Relaxed surfaces of ScBiSnO6 (P42nm)

Miller indices refer to the conventional cell with roughly a = 4.8 Å, c = 9.7 Å. A slab's termination, or an adsorbate's site, needn't be the most stable one. Unless it was free, the lattice is the bulk crystal's, which may come from another functional.

A (110) slab (8 Bi, 48 O, 8 Sc and 8 Sn atoms), relaxed in r2SCAN+rVV10:
72
Lattice="6.8079 0 0 0 9.7446 0 0 0 27.7984" pbc="T T F"
O 0 0.011 7.352
O 0 3.22 7.448
O 0 6.522 7.355
Sc 0 4.852 8.48
Sn 0 1.627 8.576
Bi 0 8.108 8.573
O 2.122 1.637 8.667
O 4.686 1.637 8.667
O 2.13 4.923 8.686
O 4.678 4.923 8.686
O 2.159 8.077 8.685
O 4.649 8.077 8.685
Bi 3.404 3.259 8.954
Sn 3.404 6.511 9.004
Sc 3.404 9.719 8.965
O 0 0.036 9.989
O 0 3.205 10.026
O 0 6.526 10.051
O 3.404 0.024 10.94
O 3.404 3.246 10.981
O 3.404 6.49 10.985
Sc 0 0.012 12.044
Bi 0 3.253 12.076
Sn 0 6.502 12.061
O 1.36 1.618 12.174
O 5.448 1.618 12.174
O 1.327 4.907 12.188
O 5.481 4.907 12.188
O 1.323 8.114 12.173
O 5.485 8.114 12.173
Sn 3.404 1.626 12.308
Bi 3.404 8.13 12.335
Sc 3.404 4.874 12.38
O 3.404 0.035 13.602
O 3.404 3.21 13.602
O 3.404 6.52 13.652
O 0 6.52 14.146
O 0 0.035 14.197
O 0 3.21 14.196
Sc 0 4.874 15.418
Sn 0 1.626 15.49
Bi 0 8.13 15.463
O 2.044 1.618 15.624
O 4.764 1.618 15.624
O 2.077 4.907 15.61
O 4.731 4.907 15.61
O 2.081 8.114 15.626
O 4.726 8.114 15.626
Bi 3.404 3.253 15.723
Sn 3.404 6.502 15.738
Sc 3.404 0.012 15.754
O 0 3.246 16.817
O 0 6.49 16.813
O 0 0.024 16.859
O 3.404 6.526 17.747
O 3.404 0.036 17.809
O 3.404 3.205 17.772
Bi 0 3.259 18.845
Sn 0 6.511 18.795
Sc 0 9.719 18.833
O 1.282 1.637 19.131
O 5.526 1.637 19.131
O 1.274 4.923 19.112
O 5.534 4.923 19.112
O 1.245 8.077 19.113
O 5.563 8.077 19.113
Sn 3.404 1.627 19.223
Bi 3.404 8.108 19.226
Sc 3.404 4.852 19.318
O 3.404 0.011 20.447
O 3.404 3.22 20.35
O 3.404 6.522 20.444

A (100) slab (6 Bi, 36 O, 6 Sc and 6 Sn atoms), relaxed in r2SCAN+rVV10:
54
Lattice="4.8139 0 0 0 9.7446 0 0 0 28.8345" pbc="T T F"
O 1.695 6.548 7.335
O 1.585 0.015 7.374
O 1.746 3.192 7.411
Sc 2.27 4.847 8.328
Sn 2.288 1.615 8.426
Bi 2.317 8.128 8.406
O 3.436 0.045 9.212
O 3.441 3.195 9.243
O 3.473 6.531 9.244
O 0.97 1.6 9.945
O 0.958 4.907 9.875
O 0.95 8.124 9.942
Sc 4.761 0.002 10.84
Bi 4.776 3.254 10.807
Sn 4.79 6.506 10.794
O 3.844 4.917 11.715
O 3.821 8.097 11.711
O 3.801 1.627 11.752
O 1.42 0.024 12.316
O 1.43 3.233 12.295
O 1.403 6.508 12.279
Sn 2.367 1.626 13.217
Sc 2.372 4.878 13.206
Bi 2.367 8.125 13.221
O 3.309 0.026 14.143
O 3.3 3.229 14.122
O 3.324 6.507 14.157
O 0.917 1.635 14.678
O 0.902 4.898 14.692
O 0.893 8.101 14.713
Sc 4.779 0.005 15.629
Bi 4.774 3.252 15.614
Sn 4.774 6.499 15.617
O 3.827 4.896 16.519
O 3.837 8.105 16.539
O 3.81 1.635 16.555
O 1.437 0.045 17.119
O 1.414 3.224 17.124
O 1.395 6.499 17.083
Sn 2.383 1.634 18.04
Sc 2.354 4.874 17.995
Bi 2.369 8.126 18.027
O 3.357 3.251 18.892
O 3.377 6.472 18.89
O 3.365 0.035 18.959
O 1.066 1.658 19.591
O 1.029 4.918 19.623
O 1.034 8.068 19.591
Bi 4.724 3.256 20.429
Sn 4.695 6.487 20.408
Sc 4.677 9.719 20.507
O 4.153 8.064 21.424
O 4.102 1.676 21.5
O 3.992 4.887 21.46

A (110) slab (12 Bi, 72 O, 12 Sc and 12 Sn atoms), relaxed in r2SCAN+rVV10 with the first 36 atoms held:
108
Lattice="6.8079 0 0 0 9.7446 0 0 0 34.6064" pbc="T T F"
O 0 0.028 14.284
O 0 3.228 14.295
O 0 6.504 14.258
Sc 3.404 0.001 15.601
Sn 0 1.627 15.601
O 2.061 1.632 15.601
O 4.747 1.632 15.601
Bi 3.404 3.252 15.601
Sc 0 4.873 15.601
O 2.087 4.9 15.601
O 4.721 4.9 15.601
Sn 3.404 6.499 15.601
Bi 0 8.125 15.601
O 2.097 8.101 15.601
O 4.711 8.101 15.601
O 0 0.028 16.918
O 0 3.228 16.908
O 0 6.504 16.944
O 3.404 0.028 17.688
O 3.404 3.228 17.699
O 3.404 6.504 17.662
Sc 0 0.001 19.005
O 1.343 1.632 19.005
Sn 3.404 1.627 19.005
O 5.465 1.632 19.005
Bi 0 3.252 19.005
O 1.317 4.9 19.005
Sc 3.404 4.873 19.005
O 5.491 4.9 19.005
Sn 0 6.499 19.005
O 1.307 8.101 19.005
Bi 3.404 8.125 19.005
O 5.501 8.101 19.005
O 3.404 0.028 20.322
O 3.404 3.228 20.312
O 3.404 6.504 20.348
O 0 0.008 7.421
O 0 6.518 7.429
O 0 3.221 7.52
Sn 0 1.626 8.647
O 2.122 1.633 8.65
O 4.686 1.633 8.65
Sc 0 4.849 8.559
Bi 0 8.107 8.649
O 2.131 4.925 8.651
O 4.677 4.925 8.651
O 2.16 8.078 8.667
O 4.648 8.078 8.667
Bi 3.404 3.258 8.897
Sn 3.404 6.511 8.945
Sc 3.404 9.718 8.907
O 0 0.035 10.06
O 0 3.201 10.103
O 0 6.531 10.13
O 3.404 0.024 10.885
O 3.404 3.241 10.924
O 3.404 6.492 10.926
Sc 0 0.015 12.142
O 1.363 1.617 12.207
Sn 3.404 1.626 12.237
O 5.445 1.617 12.207
Bi 0 3.256 12.167
O 1.329 4.91 12.222
O 5.479 4.91 12.222
Sn 0 6.5 12.16
O 1.326 8.113 12.208
O 5.482 8.113 12.208
Sc 3.404 4.872 12.289
Bi 3.404 8.127 12.262
O 3.404 0.033 13.527
O 3.404 3.218 13.521
O 3.404 6.508 13.567
O 0 6.508 21.039
O 0 0.033 21.079
O 0 3.218 21.085
Sc 0 4.872 22.317
Bi 0 8.127 22.344
Sn 0 1.626 22.369
O 2.041 1.617 22.399
O 4.767 1.617 22.399
Bi 3.404 3.256 22.439
O 2.075 4.91 22.385
O 4.733 4.91 22.385
Sn 3.404 6.5 22.446
O 2.078 8.113 22.399
O 4.73 8.113 22.399
Sc 3.404 0.015 22.465
O 0 0.024 23.721
O 0 3.241 23.682
O 0 6.492 23.68
O 3.404 0.035 24.546
O 3.404 3.201 24.504
O 3.404 6.531 24.477
Bi 0 3.258 25.71
Sn 0 6.511 25.661
Sc 0 9.718 25.7
O 1.244 8.078 25.939
O 5.564 8.078 25.939
O 1.282 1.633 25.957
Sn 3.404 1.626 25.96
O 5.526 1.633 25.957
Sc 3.404 4.849 26.048
O 1.273 4.925 25.955
O 5.535 4.925 25.955
Bi 3.404 8.107 25.957
O 3.404 3.221 27.087
O 3.404 0.008 27.185
O 3.404 6.518 27.177
